Relaxed point defects in In4Sb3As (P-43m)

Each is one defect in a periodic cell, named by the atoms that it adds and removes. Nearby atoms may have rearranged, and its site needn't be the most stable one. Unless it was free, the lattice is the bulk crystal's, which may come from another functional.

One In vacancy (As6In23Sb18), relaxed in r2SCAN+rVV10:
47
Lattice="-6.413 0 -12.8261 -12.8261 -6.413 -6.413 -25.6521 0 -12.8261" pbc="T T T"
Sb -41.951 -6.042 -29.128
In -40.104 -4.922 -27.279
As -38.502 -6.405 -25.675
Sb -35.267 -3.205 -25.637
In -36.912 -4.9 -24.092
In -30.505 -4.851 -24.092
Sb -25.72 -3.135 -22.467
Sb -32.103 -3.176 -22.435
In -30.497 -1.399 -20.917
In -27.199 -4.856 -20.786
In -24.103 -1.553 -20.778
In -33.701 -4.797 -20.703
As -32.09 -6.411 -19.268
Sb -28.891 -3.139 -19.314
As -25.643 -6.406 -19.229
Sb -22.411 -3.221 -19.227
As -19.22 -0.021 -19.22
As -19.084 -6.256 -19.077
In -30.535 -4.836 -17.737
In -27.227 -1.536 -17.699
In -24.073 -4.886 -17.649
In -20.666 -1.645 -17.625
Sb -18.924 -3.45 -16.244
Sb -28.86 -6.4 -16.051
Sb -25.654 -3.191 -16.032
Sb -12.848 -3.199 -16.04
Sb -22.406 -0.055 -16.009
Sb -16.025 -0.021 -16.029
In -20.7 -4.792 -14.455
In -27.188 -4.873 -14.363
In -17.763 -1.604 -14.435
In -11.275 -1.55 -14.379
In -24.192 -1.473 -14.308
As -19.265 -6.407 -12.85
Sb -22.439 -3.173 -12.863
Sb -16.028 -3.194 -12.842
In -7.897 -1.476 -11.356
In -17.738 -4.824 -11.298
In -14.347 -1.565 -11.262
In -20.914 -1.402 -11.253
Sb -16.055 -6.371 -9.62
Sb -12.803 -3.235 -9.576
Sb -9.591 -0.053 -9.566
In -14.308 -4.956 -7.888
In -11.21 -1.648 -7.834
Sb -9.833 -3.458 -6.093
In -8.023 -1.606 -4.946

Ge in place of one In atom (As12GeIn47Sb36, charge +1), relaxed in r2SCAN+rVV10:
96
Lattice="6.413 12.8261 6.413 6.413 6.413 -12.8261 -6.413 12.8261 -6.413" pbc="T T T"
In 1.514 17.706 -14.388
As -0.001 12.826 -12.823
Sb -3.202 16.035 -12.827
Sb 3.204 16.057 -12.84
As 0.001 19.238 -12.812
Sb 3.205 22.437 -12.821
In 4.875 11.281 -11.323
In 1.546 14.383 -11.281
In -1.552 17.692 -11.274
In 4.867 17.699 -11.278
In 1.545 20.791 -11.268
In 4.869 24.107 -11.283
Sb 6.464 9.545 -9.704
Sb 0 9.622 -9.616
Sb 3.233 12.814 -9.629
Sb -0.012 16.029 -9.591
Sb 6.419 16.04 -9.616
Sb 3.202 19.233 -9.615
Sb 6.407 22.438 -9.619
Sb 3.206 25.647 -9.626
Sb 6.416 28.838 -9.615
In 4.876 7.928 -7.978
In 1.56 11.277 -7.972
In 7.988 11.261 -7.989
In -1.554 14.34 -7.955
In 4.87 14.381 -7.967
In 1.542 17.702 -7.951
In 7.967 17.705 -7.959
In 4.855 20.788 -7.958
In 1.546 24.109 -7.964
In 7.948 24.114 -7.973
In 4.854 27.193 -7.959
As 0.007 6.411 -6.415
Sb 3.241 9.615 -6.431
As 0.023 12.824 -6.416
As 6.429 12.811 -6.445
Sb -3.282 15.957 -6.365
Sb 3.212 16.032 -6.42
Sb 9.655 16.068 -6.408
As -0.026 19.225 -6.399
As 6.41 19.239 -6.415
Sb 3.192 22.435 -6.41
Sb 9.603 22.451 -6.415
As -6.319 12.922 -6.322
In 1.553 7.969 -4.873
In -1.552 11.292 -4.904
In 4.879 11.288 -4.875
Ge -4.855 14.391 -4.862
In 1.566 14.377 -4.87
In 7.981 14.38 -4.89
In 4.865 17.697 -4.869
In 7.944 20.793 -4.872
In 4.865 24.097 -4.878
In -1.569 17.676 -4.841
In 11.309 17.723 -4.824
In 1.528 20.794 -4.846
Sb -3.28 12.875 -3.286
Sb -3.203 6.411 -3.204
Sb 3.203 6.4 -3.183
Sb -0.006 9.642 -3.213
Sb 6.41 9.618 -3.204
Sb 3.215 12.818 -3.212
Sb 0.011 16.023 -3.211
Sb 6.418 16.021 -3.224
Sb 3.202 19.233 -3.207
Sb 9.601 19.241 -3.207
Sb 0.009 22.481 -3.171
Sb 3.21 25.653 -3.224
In -1.553 7.978 -1.56
In -1.562 14.395 -1.568
In 4.872 14.375 -1.559
In 7.951 17.682 -1.551
In 4.871 20.778 -1.559
In 1.511 4.864 -1.542
In 4.864 7.967 -1.546
In 1.554 11.284 -1.548
In 1.546 17.694 -1.545
In -1.542 20.801 -1.544
In 1.594 24.135 -1.517
As 0.002 6.436 -0.004
Sb 3.217 9.628 0.005
As -0.011 12.825 -0.014
As 6.414 12.826 -0.004
Sb 3.211 16.026 -0.007
As -0.002 19.235 -0.004
Sb 3.214 22.424 0.004
In 1.549 7.984 1.543
In 1.549 14.382 1.546
In 7.959 14.379 1.532
In 4.857 17.701 1.534
In 1.545 20.775 1.544
In 4.873 11.293 1.555
Sb 3.206 6.43 3.204
Sb 3.23 12.838 3.229
Sb 6.414 16.036 3.189
In 4.886 14.419 4.885

Ge in place of one In atom (As6GeIn23Sb18, atomic moments summing to 0.5 μB), loosely relaxed in HSE06:
48
Lattice="6.413 -6.413 6.413 6.413 -6.413 -6.413 6.413 12.8261 0" pbc="T T T"
Ge 7.948 -4.866 -4.874
In 11.276 4.864 -4.878
Sb 9.568 -6.322 -3.262
Sb 6.497 -3.246 -3.251
Sb 9.621 0.009 -3.218
Sb 6.389 3.197 -3.174
Sb 12.827 3.202 -3.229
Sb 9.615 6.415 -3.227
In 7.944 -7.929 -1.596
In 4.894 -4.882 -1.592
In 11.271 -4.84 -1.562
In 1.556 -1.558 -1.553
In 7.983 -1.547 -1.561
In 11.279 1.554 -1.553
In 7.971 4.861 -1.553
In 14.376 -1.545 -1.548
In 4.834 1.53 -1.517
Sb 9.608 -9.593 -0.038
As 12.81 -6.41 -0.001
Sb 3.235 -3.218 -0.032
Sb 9.618 -3.204 0.002
Sb 16.021 -3.208 -0.001
As 0.043 0.022 0.023
As 6.422 -0.008 0.001
As 12.818 -0.004 0.003
Sb 9.623 3.201 0.007
As 6.418 6.413 -0.011
As 12.822 6.411 -0.004
Sb 3.164 3.158 0.09
In 11.291 -7.991 1.538
In 7.959 -4.861 1.549
In 4.835 -1.527 1.536
In 14.37 1.571 1.534
In 7.981 7.964 1.53
In 14.355 -4.854 1.558
In 11.275 -1.554 1.565
In 7.975 1.531 1.567
In 4.871 4.865 1.558
In 11.272 4.863 1.558
Sb 9.627 -6.429 3.198
Sb 6.393 -3.193 3.201
Sb 9.612 -0.034 3.243
Sb 6.424 3.208 3.204
Sb 12.819 3.207 3.21
Sb 9.621 6.417 3.211
In 4.87 -4.865 4.869
In 7.944 -1.584 4.905
In 11.271 1.549 4.866

Ge in place of one In atom (As6GeIn23Sb18, charge -1), loosely relaxed in HSE06:
48
Lattice="6.413 -6.413 6.413 6.413 -6.413 -6.413 6.413 12.8261 0" pbc="T T T"
Ge 7.903 -4.861 -4.876
In 11.26 4.838 -4.93
Sb 9.58 -6.264 -3.22
Sb 6.537 -3.189 -3.183
Sb 12.804 -3.182 -3.188
Sb 9.631 0.02 -3.197
Sb 6.376 3.202 -3.155
Sb 12.827 3.227 -3.223
Sb 9.646 6.418 -3.234
In 7.97 -7.902 -1.594
In 4.911 -4.843 -1.588
In 7.981 4.881 -1.567
In 11.288 -4.849 -1.513
In 7.968 -1.486 -1.509
In 14.369 -1.549 -1.548
In 4.799 1.557 -1.478
In 11.288 1.57 -1.543
Sb 9.617 -9.6 -0.039
As 6.409 -6.402 0
As 12.804 -6.432 0.046
Sb 3.235 -3.186 -0.033
Sb 9.608 -3.192 0.011
Sb 15.983 -3.24 0.001
As 6.404 0.038 0.048
As 12.811 -0.015 0.007
Sb 9.616 3.216 0.011
As 6.432 6.453 -0.033
Sb 3.18 3.199 0.147
In 14.381 1.548 1.516
In 4.893 4.913 1.542
In 7.975 8.002 1.514
In 11.285 -8.014 1.593
In 14.335 -4.871 1.588
In 7.946 -4.843 1.567
In 11.257 -1.551 1.58
In 4.808 -1.487 1.575
In 7.956 1.574 1.599
In 11.269 4.879 1.555
Sb 9.607 -6.421 3.215
Sb 6.369 -3.188 3.217
Sb 12.804 3.17 3.163
Sb 9.583 6.419 3.188
Sb 9.58 -0.033 3.251
In 14.333 4.819 4.82
In 7.942 -1.599 4.941
In 11.252 1.552 4.852
In 11.262 7.914 4.853
As 12.821 6.36 6.368

Se in place of one As atom (As5In24Sb18Se, charge -1), relaxed in r2SCAN+rVV10:
48
Lattice="6.413 -6.413 6.413 6.413 -6.413 -6.413 6.413 12.8261 0" pbc="T T T"
In 7.517 -5.222 -5.212
In 11.166 4.743 -4.78
Sb 9.55 -6.161 -3.255
Sb 6.644 -3.227 -3.213
Sb 12.835 -3.204 -3.186
Sb 9.664 0.001 -3.167
Sb 6.431 3.192 -3.167
Sb 12.932 3.258 -3.187
Sb 9.67 6.511 -3.195
In 8.102 -7.848 -1.56
In 14.413 -1.571 -1.558
In 11.322 1.597 -1.562
In 8.015 4.894 -1.576
In 11.321 -4.899 -1.506
In 4.966 -4.72 -1.549
In 7.966 -1.496 -1.477
In 4.824 1.66 -1.414
As 6.385 6.425 -0.075
As 6.423 -6.398 -0.02
Sb 15.957 -3.298 0.039
Sb 9.653 -3.198 0.011
As 12.821 -0.05 -0.042
Sb 9.651 3.227 0.005
Sb 9.655 -9.59 0.058
As 12.807 -6.478 0.063
Sb 3.259 -3.146 0.066
As 6.401 0.041 0.05
Sb 3.127 3.148 0.243
In 7.897 7.975 1.434
In 7.956 -4.852 1.529
In 14.374 1.477 1.455
In 4.887 4.872 1.543
In 14.326 -4.96 1.599
In 11.294 -1.556 1.591
In 7.966 1.571 1.559
In 11.304 4.901 1.551
In 11.333 -8.002 1.722
In 4.836 -1.42 1.696
Sb 12.843 3.131 3.105
Sb 9.525 6.435 3.105
Sb 9.639 -6.326 3.24
Sb 6.47 -3.164 3.23
Sb 9.594 -0.014 3.217
In 14.472 4.731 4.721
In 11.14 8.058 4.712
In 11.253 1.578 4.831
In 8.046 -1.592 4.988
Se 12.152 5.719 5.699

Se in place of one As atom (As11In48Sb36Se, charge +1), relaxed in r2SCAN+rVV10:
96
Lattice="6.413 12.8261 6.413 6.413 6.413 -12.8261 -6.413 12.8261 -6.413" pbc="T T T"
Sb 0.029 16.022 -16.023
In 1.547 17.695 -14.352
Sb 3.201 9.625 -12.801
As 0.002 12.826 -12.827
Sb -3.201 16.034 -12.832
Sb 3.213 16.028 -12.821
As 0.004 19.239 -12.813
Sb 3.213 22.441 -12.825
In 4.87 11.305 -11.286
In 1.548 14.379 -11.281
In -1.548 17.693 -11.278
In 4.869 17.698 -11.281
In 1.552 20.796 -11.275
In 4.87 24.102 -11.28
Sb 3.2 6.439 -9.617
Sb -0.004 9.62 -9.616
Sb 6.387 9.626 -9.609
Sb 3.207 12.828 -9.619
Sb -3.198 12.853 -9.632
Sb 0.008 16.035 -9.62
Sb 6.408 16.026 -9.622
Sb 3.207 19.235 -9.622
Sb 0.002 22.445 -9.62
Sb 6.412 22.438 -9.615
Sb 3.211 25.647 -9.626
In 1.552 11.28 -7.966
In 7.968 11.28 -7.957
In -1.521 14.371 -7.964
In 4.864 14.376 -7.959
In 1.552 17.698 -7.96
In 7.936 17.695 -7.963
In 4.855 20.788 -7.966
In 1.55 24.105 -7.97
In 7.955 24.105 -7.968
In 4.857 27.196 -7.966
In 4.865 7.959 -7.94
As 0.006 6.41 -6.415
Sb -3.19 9.606 -6.383
Sb 3.21 9.622 -6.409
As 0.018 12.826 -6.411
As 6.419 12.826 -6.416
Sb -3.191 16.039 -6.442
Sb 3.21 16.033 -6.414
Sb 9.613 16.024 -6.441
As 0.001 19.239 -6.411
As 6.4 19.236 -6.416
Sb 3.204 22.445 -6.415
In 1.551 7.964 -4.87
In -1.52 11.284 -4.867
In 4.871 11.286 -4.865
In 1.558 14.383 -4.865
In 7.961 14.375 -4.863
In -1.539 17.693 -4.862
In 4.86 17.693 -4.866
In 1.555 20.787 -4.869
In 7.934 20.787 -4.875
In 4.865 24.102 -4.875
In -4.79 14.453 -4.796
In 11.213 17.624 -4.801
Sb 0.027 3.211 -3.214
Sb -3.201 6.403 -3.203
Sb 3.21 6.414 -3.208
Sb 0.01 9.614 -3.203
Sb -3.196 12.798 -3.198
Sb 3.208 12.821 -3.209
Sb 0.005 16.028 -3.205
Sb 6.414 16.031 -3.212
Sb -3.207 19.231 -3.21
Sb 3.203 19.233 -3.203
Sb -0.024 22.436 -3.215
In -1.551 7.968 -1.555
In 4.871 7.963 -1.553
In 4.864 14.375 -1.561
In 7.958 17.687 -1.556
In 4.866 20.78 -1.558
In 1.626 24.03 -1.622
In 1.543 4.89 -1.547
In 1.55 11.285 -1.548
In -1.543 14.383 -1.548
In 1.55 17.688 -1.547
In -1.545 20.767 -1.549
Se 0.004 0.005 -0.003
As 0.003 6.427 0
Sb 3.209 9.614 -0.007
As 0.004 12.825 0
As 6.413 12.823 -0.016
Sb 3.215 16.026 -0.003
As 0.003 19.228 0
In 1.554 7.97 1.549
In 4.868 11.283 1.522
In 1.546 14.388 1.541
In 7.954 14.374 1.517
In 4.863 17.692 1.539
In 1.547 20.766 1.545
Sb 3.196 12.797 3.194
In 4.793 14.441 4.791

Se in place of one As atom (As5In24Sb18Se, charge -1), loosely relaxed in HSE06:
48
Lattice="6.413 -6.413 6.413 6.413 -6.413 -6.413 6.413 12.8261 0" pbc="T T T"
In 7.557 -5.199 -5.187
In 11.16 4.736 -4.788
Sb 9.57 -6.192 -3.234
Sb 6.616 -3.217 -3.201
Sb 12.833 -3.202 -3.187
Sb 9.657 0.004 -3.168
Sb 6.425 3.202 -3.168
Sb 12.916 3.251 -3.19
Sb 9.667 6.496 -3.2
In 8.096 -7.868 -1.56
In 4.954 -4.735 -1.553
In 14.407 -1.572 -1.563
In 11.313 1.593 -1.561
In 8.015 4.891 -1.574
In 11.319 -4.889 -1.502
In 7.962 -1.496 -1.48
In 4.824 1.654 -1.43
As 6.397 6.432 -0.066
As 6.429 -6.397 -0.015
Sb 15.957 -3.29 0.024
Sb 9.646 -3.194 0.013
As 12.823 -0.043 -0.035
Sb 9.645 3.224 0.004
Sb 9.656 -9.596 0.051
As 12.819 -6.468 0.061
Sb 3.253 -3.151 0.055
As 6.401 0.045 0.053
Sb 3.145 3.162 0.214
In 7.963 -4.847 1.539
In 14.374 1.49 1.467
In 4.886 4.876 1.545
In 11.298 4.895 1.547
In 7.911 7.984 1.451
In 14.337 -4.94 1.602
In 11.287 -1.559 1.588
In 7.969 1.576 1.565
In 11.333 -8.001 1.705
In 4.841 -1.436 1.686
Sb 12.829 3.135 3.111
Sb 9.533 6.428 3.112
Sb 9.639 -6.34 3.239
Sb 6.464 -3.167 3.232
Sb 9.6 -0.01 3.215
In 14.466 4.728 4.717
In 11.141 8.048 4.711
In 11.251 1.572 4.831
In 8.048 -1.586 4.975
Se 12.153 5.722 5.707

Mn in place of one In atom (As6In23MnSb18, charge +1, atomic moments summing to 3.4 μB), relaxed in HSE06:
48
Lattice="6.413 -6.413 6.413 6.413 -6.413 -6.413 6.413 12.8261 0" pbc="T T T"
Mn 7.85 -4.981 -4.972
In 11.242 4.85 -4.895
Sb 9.595 -6.303 -3.277
Sb 6.523 -3.244 -3.269
Sb 9.639 0.016 -3.216
Sb 6.389 3.206 -3.158
Sb 12.825 3.223 -3.242
Sb 9.619 6.423 -3.23
In 7.926 -7.908 -1.591
In 4.906 -4.879 -1.589
In 11.278 -4.845 -1.558
In 8.001 -1.555 -1.567
In 11.296 1.565 -1.551
In 14.372 -1.538 -1.543
In 4.856 1.51 -1.503
In 7.978 4.872 -1.546
Sb 9.624 -9.579 -0.043
As 6.415 -6.397 0.012
As 12.812 -6.397 0.013
Sb 3.237 -3.191 -0.038
Sb 9.635 -3.2 0.009
Sb 15.997 -3.224 -0.007
As 6.45 -0.015 0.002
As 12.824 0.005 0.005
As 19.21 -0.016 -0.011
Sb 9.624 3.199 0.001
As 6.422 6.422 -0.006
Sb 3.168 3.147 0.131
In 11.294 -7.968 1.544
In 4.87 -1.526 1.535
In 14.378 1.584 1.534
In 7.984 7.978 1.53
In 14.359 -4.854 1.579
In 7.977 -4.85 1.563
In 11.287 -1.548 1.57
In 7.99 1.532 1.574
In 4.892 4.879 1.559
In 11.269 4.862 1.551
Sb 9.621 -6.431 3.224
Sb 6.394 -3.204 3.225
Sb 6.432 3.207 3.201
Sb 12.81 3.196 3.201
Sb 9.6 6.413 3.188
Sb 9.618 -0.046 3.257
In 7.925 -1.578 4.924
In 11.268 1.546 4.874
In 14.347 4.856 4.859
In 11.253 7.942 4.852

Mn in place of one In atom (As6In23MnSb18, atomic moments summing to 4 μB), loosely relaxed in HSE06:
48
Lattice="6.413 -6.413 6.413 6.413 -6.413 -6.413 6.413 12.8261 0" pbc="T T T"
As 12.817 6.406 -6.39
Mn 7.873 -4.946 -4.951
In 11.247 4.851 -4.878
Sb 9.62 -6.305 -3.338
Sb 6.51 -3.227 -3.32
Sb 9.629 0.016 -3.21
Sb 6.384 3.192 -3.162
Sb 12.832 3.223 -3.228
Sb 9.616 6.43 -3.222
In 7.969 -7.891 -1.621
In 11.266 -4.86 -1.58
In 4.91 -4.818 -1.625
In 7.971 -1.567 -1.589
In 11.29 1.567 -1.552
In 7.976 4.867 -1.555
In 14.382 -1.544 -1.549
In 4.844 1.513 -1.487
In 17.679 1.528 -1.526
In 7.929 11.272 -1.529
Sb 9.618 -9.567 -0.035
As 6.415 -6.385 -0.032
As 12.784 -6.408 0.015
Sb 3.237 -3.202 -0.029
Sb 9.625 -3.204 -0.012
Sb 16.007 -3.222 0
As 6.441 -0.038 0.005
As 12.822 0 0.005
Sb 9.623 3.201 0.011
As 6.423 6.42 -0.003
Sb 3.191 3.148 0.14
In 7.969 -4.856 1.543
In 14.379 1.583 1.523
In 11.285 4.878 1.538
In 7.989 7.982 1.534
In 11.26 -7.957 1.597
In 14.349 -4.864 1.564
In 4.879 -1.563 1.57
In 11.279 -1.564 1.56
In 7.979 1.519 1.568
In 4.894 4.884 1.569
Sb 9.59 -6.408 3.232
Sb 6.414 -3.232 3.232
Sb 6.436 3.205 3.207
Sb 12.814 3.203 3.202
Sb 9.618 6.419 3.2
Sb 9.61 -0.058 3.259
In 7.925 -1.596 4.949
In 11.267 1.546 4.865

Mn in place of one In atom (As6In23MnSb18, charge -1, atomic moments summing to 4.5 μB), loosely relaxed in HSE06:
48
Lattice="6.413 -6.413 6.413 6.413 -6.413 -6.413 6.413 12.8261 0" pbc="T T T"
Mn 7.899 -4.927 -4.933
In 11.284 4.868 -4.889
Sb 9.563 -6.324 -3.256
Sb 6.508 -3.259 -3.255
Sb 12.814 -3.208 -3.205
Sb 9.621 -0.006 -3.203
Sb 6.413 3.204 -3.203
Sb 12.836 3.226 -3.205
Sb 9.64 6.422 -3.207
In 8.016 -7.931 -1.569
In 11.261 -4.894 -1.557
In 4.896 -4.808 -1.573
In 7.935 -1.557 -1.555
In 14.381 -1.558 -1.561
In 11.281 1.559 -1.562
In 7.975 4.87 -1.56
In 4.826 1.591 -1.521
Sb 9.635 -9.614 -0.001
As 6.416 -6.408 -0.016
As 12.819 -6.433 0.002
Sb 3.213 -3.192 -0.001
Sb 9.621 -3.203 -0.006
Sb 16.023 -3.217 0.004
As 0.007 0.006 0.003
As 6.392 -0.001 0.001
As 12.829 -0.001 -0.007
Sb 9.62 3.205 0.002
As 6.41 6.413 -0.007
Sb 3.154 3.16 0.079
In 11.278 -1.554 1.55
In 7.948 1.545 1.547
In 14.39 1.55 1.541
In 4.845 4.847 1.527
In 11.283 4.871 1.543
In 7.959 7.978 1.539
In 11.304 -7.995 1.605
In 7.963 -4.861 1.552
In 14.363 -4.88 1.552
In 4.832 -1.523 1.604
Sb 9.623 -6.41 3.211
Sb 6.414 -3.202 3.212
Sb 9.612 -0.005 3.202
Sb 12.829 3.201 3.195
Sb 9.613 6.418 3.194
In 7.999 -1.582 4.892
In 11.269 1.551 4.853
In 14.359 4.873 4.867
In 11.286 7.944 4.866

Mn in place of one In atom (As6In23MnSb18, charge +4, atomic moments summing to 4 μB), loosely relaxed in HSE06:
48
Lattice="6.413 -6.413 6.413 6.413 -6.413 -6.413 6.413 12.8261 0" pbc="T T T"
Mn 7.875 -4.96 -4.991
In 11.291 4.915 -4.882
Sb 9.588 -6.295 -3.314
Sb 6.526 -3.252 -3.314
Sb 9.637 0.018 -3.266
Sb 12.829 3.193 -3.273
Sb 6.381 3.211 -3.183
Sb 9.595 6.423 -3.246
In 7.925 -7.902 -1.602
In 4.95 -4.883 -1.576
In 7.993 -1.554 -1.566
In 11.27 1.561 -1.551
In 11.263 -11.26 -1.538
In 11.249 -4.846 -1.547
In 14.323 -1.482 -1.509
In 4.864 1.504 -1.495
In 7.991 4.843 -1.536
In 7.954 11.281 -1.513
Sb 9.601 -9.578 -0.053
As 6.421 -6.419 0.005
As 12.785 -6.412 -0.013
Sb 3.242 -3.227 -0.041
Sb 9.629 -3.184 0.006
Sb 16.012 -3.217 0.007
As 6.451 -0.015 -0.009
As 12.798 0.034 0.022
Sb 9.63 3.191 0.017
As 6.447 6.378 -0.002
Sb 3.171 3.142 0.133
In 11.274 -7.97 1.544
In 7.976 -4.855 1.55
In 4.871 -1.532 1.529
In 14.358 1.606 1.543
In 7.981 7.936 1.523
In 14.296 -4.88 1.557
In 11.274 -1.534 1.571
In 7.98 1.512 1.581
In 4.905 4.868 1.558
In 11.284 4.864 1.555
Sb 9.617 -6.428 3.215
Sb 6.403 -3.203 3.201
Sb 6.448 3.198 3.217
Sb 12.807 3.212 3.228
Sb 9.635 6.404 3.211
Sb 9.618 -0.033 3.275
In 7.913 -1.579 4.937
In 11.309 1.522 4.923
As 6.4 -6.401 6.4

Sn in place of one In atom (As12In47Sb36Sn, charge +1), relaxed in r2SCAN+rVV10:
96
Lattice="6.413 12.8261 6.413 6.413 6.413 -12.8261 -6.413 12.8261 -6.413" pbc="T T T"
In 1.516 17.679 -14.357
As 0 12.826 -12.823
Sb -3.203 16.033 -12.827
Sb 3.211 16.038 -12.822
As 0.001 19.237 -12.808
Sb 3.207 22.44 -12.816
In 4.85 11.3 -11.318
In 1.544 14.378 -11.28
In -1.555 17.689 -11.273
In 4.869 17.697 -11.274
In 1.547 20.791 -11.266
In 4.871 24.109 -11.277
Sb -0.002 9.62 -9.615
Sb 6.389 9.625 -9.615
Sb 3.216 12.823 -9.619
Sb -0.001 16.032 -9.607
Sb 6.416 16.034 -9.613
Sb 3.208 19.235 -9.615
Sb 6.41 22.44 -9.616
Sb 3.207 25.648 -9.623
Sb 6.416 28.841 -9.614
In 1.555 11.274 -7.97
In 7.987 11.289 -7.954
In -1.531 14.339 -7.977
In 4.866 14.38 -7.962
In 1.549 17.698 -7.958
In 7.96 17.7 -7.957
In 4.86 20.79 -7.957
In 11.266 20.822 -7.971
In 1.547 24.11 -7.963
In 7.95 24.113 -7.969
In 4.856 27.194 -7.958
In 4.849 7.926 -7.948
As 0.003 6.412 -6.411
Sb 3.22 9.619 -6.414
As -6.407 12.833 -6.406
As 0.021 12.823 -6.412
As 6.417 12.822 -6.421
Sb -3.199 16.037 -6.436
Sb 3.211 16.033 -6.415
Sb 9.63 16.042 -6.412
As -0.006 19.236 -6.409
As 6.41 19.239 -6.412
Sb 3.202 22.443 -6.411
Sb 9.605 22.447 -6.413
In 1.549 7.964 -4.869
In -1.527 11.266 -4.898
In 4.871 11.285 -4.865
Sn -4.856 14.386 -4.858
In 1.564 14.378 -4.866
In 7.967 14.38 -4.87
In 4.864 17.697 -4.865
In 1.546 20.793 -4.859
In 7.946 20.793 -4.867
In 4.868 24.101 -4.874
In -1.538 17.703 -4.838
In 11.274 17.687 -4.83
Sb -3.204 6.409 -3.202
Sb 3.208 6.41 -3.195
Sb 0.006 9.625 -3.202
Sb 6.412 9.619 -3.203
Sb -3.197 12.8 -3.198
Sb 3.212 12.821 -3.204
Sb 0.012 16.026 -3.206
Sb 6.414 16.029 -3.211
Sb 3.204 19.235 -3.204
Sb 9.603 19.239 -3.205
Sb 0 22.453 -3.195
Sb 3.208 25.652 -3.221
In 1.511 4.885 -1.562
In -1.556 7.973 -1.557
In 4.87 14.376 -1.553
In 4.869 20.78 -1.556
In 1.583 24.098 -1.553
In 4.866 7.967 -1.547
In 1.554 11.282 -1.545
In -1.537 14.4 -1.538
In 1.55 17.695 -1.541
In 7.952 17.687 -1.545
In -1.544 20.793 -1.543
As 0 6.433 -0.001
Sb 3.214 9.621 0.004
As 0.001 12.823 0.001
As 6.415 12.825 -0.001
Sb 3.213 16.028 -0.002
As 0 19.236 0.001
Sb 3.212 22.428 0.005
In 1.548 7.98 1.547
In 4.871 11.288 1.549
In 1.55 14.385 1.548
In 7.959 14.38 1.535
In 4.859 17.7 1.54
In 1.548 20.778 1.548
Sb 3.205 6.424 3.205
Sb 3.212 12.824 3.213
Sb 6.413 16.033 3.196

Sn in place of one In atom (As6In23Sb18Sn, atomic moments summing to 0.5 μB), relaxed in HSE06:
48
Lattice="6.413 -6.413 6.413 6.413 -6.413 -6.413 6.413 12.8261 0" pbc="T T T"
Sn 7.954 -4.853 -4.863
In 11.254 4.841 -4.865
Sb 9.641 -6.408 -3.19
Sb 6.41 -3.173 -3.175
Sb 9.625 0.009 -3.217
Sb 6.403 3.203 -3.193
Sb 12.821 3.196 -3.218
Sb 9.61 6.409 -3.218
In 14.346 4.867 -1.563
In 11.276 7.934 -1.558
In 11.294 -4.835 -1.542
In 7.992 -1.526 -1.544
In 14.372 -1.547 -1.549
In 4.868 1.524 -1.549
In 11.278 1.547 -1.546
In 7.965 4.859 -1.549
As 12.822 -6.41 0.007
Sb 3.219 -3.213 -0.016
Sb 9.618 -3.206 0
Sb 16.02 -3.216 -0.01
As 6.428 0.006 0.006
As 12.818 -0.01 0.002
Sb 3.234 3.229 0.002
Sb 9.626 3.208 0.001
Sb 16.019 3.213 -0.02
As 6.423 6.421 -0.012
As 12.821 6.41 0.003
In 11.267 -7.965 1.527
In 7.959 -4.86 1.546
In 4.867 -1.548 1.523
In 14.365 1.553 1.538
In 7.971 7.965 1.538
In 14.368 -4.854 1.554
In 11.272 -1.554 1.558
In 7.977 1.552 1.56
In 4.891 4.883 1.565
In 11.271 4.862 1.559
Sb 9.617 -6.419 3.2
Sb 6.403 -3.202 3.201
Sb 9.618 -0.012 3.222
Sb 6.423 3.209 3.204
Sb 12.816 3.194 3.198
Sb 9.609 6.412 3.204
In 14.382 4.834 4.836
In 11.26 7.965 4.846
In 7.939 -1.546 4.868
In 11.276 1.547 4.865
As 12.812 6.379 6.384

Sn in place of one In atom (As6In23Sb18Sn, charge -1), loosely relaxed in HSE06:
48
Lattice="6.413 -6.413 6.413 6.413 -6.413 -6.413 6.413 12.8261 0" pbc="T T T"
Sn 7.914 -4.832 -4.859
In 11.243 4.821 -4.899
Sb 9.645 -6.363 -3.161
Sb 12.81 -3.185 -3.19
Sb 9.632 0.025 -3.206
Sb 6.394 3.206 -3.173
Sb 12.817 3.209 -3.212
Sb 9.63 6.411 -3.225
Sb 6.424 -3.123 -3.113
In 7.945 -7.937 -1.567
In 4.873 -4.872 -1.554
In 7.972 4.878 -1.557
In 11.306 -4.837 -1.504
In 7.99 -1.475 -1.508
In 14.361 -1.544 -1.547
In 4.843 1.538 -1.523
In 11.284 1.558 -1.53
As 12.812 -6.425 0.045
Sb 3.22 -3.193 -0.016
Sb 9.605 -3.198 0.009
Sb 15.991 -3.234 -0.012
As 6.418 0.04 0.039
As 12.809 -0.019 0.013
Sb 9.618 3.221 0.008
Sb 16.019 3.211 -0.024
Sb 3.249 3.265 0.036
As 12.817 6.415 0.007
As 6.435 6.451 -0.025
In 4.844 -1.515 1.547
In 14.367 1.542 1.528
In 7.968 7.995 1.529
In 11.254 -7.982 1.564
In 14.349 -4.86 1.572
In 7.94 -4.846 1.556
In 11.255 -1.553 1.577
In 7.96 1.587 1.586
In 4.908 4.921 1.557
In 11.267 4.873 1.562
Sb 9.596 -6.41 3.21
Sb 6.38 -3.194 3.213
Sb 9.59 -0.008 3.234
Sb 12.803 3.171 3.172
Sb 9.584 6.416 3.194
In 14.349 4.812 4.813
In 11.251 7.932 4.844
In 7.931 -1.554 4.896
In 11.263 1.549 4.858
As 12.79 6.334 6.352
